Relaxed crystal structures

Ni5Ir3 (Cmmm), relaxed in r2SCAN:
{"group": "Cmmm", "cell": {"a": 7.12, "b": 7.333, "c": 3.677}, "sites": [["Ni", "2a", 0, 0, 0], ["Ni", "4e", 0.25, 0.25, 0], ["Ni", "4h", 0.2461, 0, 0.5], ["Ir", "2b", 0.5, 0, 0], ["Ir", "4j", 0, 0.2466, 0.5]]}

Co3Ni5 (Cmmm), relaxed in r2SCAN:
{"group": "Cmmm", "cell": {"a": 7.142, "b": 6.874, "c": 3.462}, "sites": [["Ni", "2a", 0, 0, 0], ["Ni", "4e", 0.25, 0.25, 0], ["Ni", "4h", 0.2473, 0, 0.5], ["Co", "2b", 0.5, 0, 0], ["Co", "4j", 0, 0.254, 0.5]]}

Co3Pt5 (Cmmm), relaxed in r2SCAN:
{"group": "Cmmm", "cell": {"a": 7.619, "b": 7.713, "c": 3.814}, "sites": [["Pt", "2a", 0, 0, 0], ["Pt", "4e", 0.25, 0.25, 0], ["Pt", "4h", 0.2631, 0, 0.5], ["Co", "2b", 0.5, 0, 0], ["Co", "4j", 0, 0.25, 0.5]]}

Co3Pd5 (Cmmm), relaxed in r2SCAN:
{"group": "Cmmm", "cell": {"a": 7.646, "b": 7.79, "c": 3.688}, "sites": [["Pd", "2a", 0, 0, 0], ["Pd", "4e", 0.25, 0.25, 0], ["Pd", "4h", 0.2625, 0, 0.5], ["Co", "2b", 0.5, 0, 0], ["Co", "4j", 0, 0.2526, 0.5]]}

Ni5Rh3 (Cmmm), relaxed in r2SCAN:
{"group": "Cmmm", "cell": {"a": 7.248, "b": 7.285, "c": 3.637}, "sites": [["Ni", "2a", 0, 0, 0], ["Ni", "4e", 0.25, 0.25, 0], ["Ni", "4h", 0.2491, 0, 0.5], ["Rh", "2b", 0.5, 0, 0], ["Rh", "4j", 0, 0.2419, 0.5]]}

Fe3Pd5 (Cmmm), relaxed in r2SCAN:
{"group": "Cmmm", "cell": {"a": 7.594, "b": 7.77, "c": 3.816}, "sites": [["Pd", "2a", 0, 0, 0], ["Pd", "4e", 0.25, 0.25, 0], ["Pd", "4h", 0.2632, 0, 0.5], ["Fe", "2b", 0.5, 0, 0], ["Fe", "4j", 0, 0.2468, 0.5]]}
